Relaxed surfaces of In3Nb6C4 (P-6m2)

Miller indices refer to the conventional cell with roughly a = 3.2 Å, c = 22.5 Å. A slab's termination, or an adsorbate's site, needn't be the most stable one. Unless it was free, the lattice is the bulk crystal's, which may come from another functional.

A (0001) slab (4 C, 3 In and 6 Nb atoms), relaxed in r2SCAN:
13
Lattice="3.1734 0 0 -1.5867 2.7483 0 0 0 34.4499" pbc="T T F"
In 0 0 7.301
Nb 1.587 0.916 9.776
C 0 1.832 10.964
Nb 0 0 12.289
C 1.587 0.916 13.604
Nb 0 1.832 14.797
In 0 0 17.225
Nb 0 1.832 19.653
C 1.587 0.916 20.846
Nb 0 0 22.161
C 0 1.832 23.485
Nb 1.587 0.916 24.674
In 0 0 27.149

A (0001) slab with CO added as an adsorbate (13 C, 9 In, 18 Nb and 1 O atoms), relaxed in r2SCAN with the first 33 atoms held:
41
Lattice="0 5.4965 0 -4.7601 2.7483 0 0 0 34.4499" pbc="T T F"
In 0 0 6.051
In -1.587 2.748 6.051
In -3.173 5.497 6.051
Nb -1.587 0.916 8.526
Nb -3.173 3.664 8.526
Nb 0 3.664 8.526
C -3.173 1.832 9.714
C 0 1.832 9.714
C -1.587 4.58 9.714
Nb 0 0 11.039
Nb -1.587 2.748 11.039
Nb -3.173 5.497 11.039
C -1.587 0.916 12.354
C -3.173 3.664 12.354
C 0 3.664 12.354
Nb -3.173 1.832 13.547
Nb 0 1.832 13.547
Nb -1.587 4.58 13.547
In 0 0 15.975
In -1.587 2.748 15.975
In -3.173 5.497 15.975
Nb -3.173 1.832 18.403
Nb 0 1.832 18.403
Nb -1.587 4.58 18.403
C -1.587 0.916 19.596
C -3.173 3.664 19.596
C 0 3.664 19.596
Nb 0 0 20.911
Nb -1.587 2.748 20.911
Nb -3.173 5.497 20.911
C -3.173 1.832 22.235
C 0 1.832 22.235
C -1.587 4.58 22.235
Nb -3.175 3.665 23.416
Nb -4.759 6.414 23.416
Nb -1.587 6.411 23.415
In -4.758 2.75 25.897
In -1.587 2.745 25.881
In -3.176 5.498 25.897
C -1.587 4.396 29.865
O -1.587 5.373 30.426
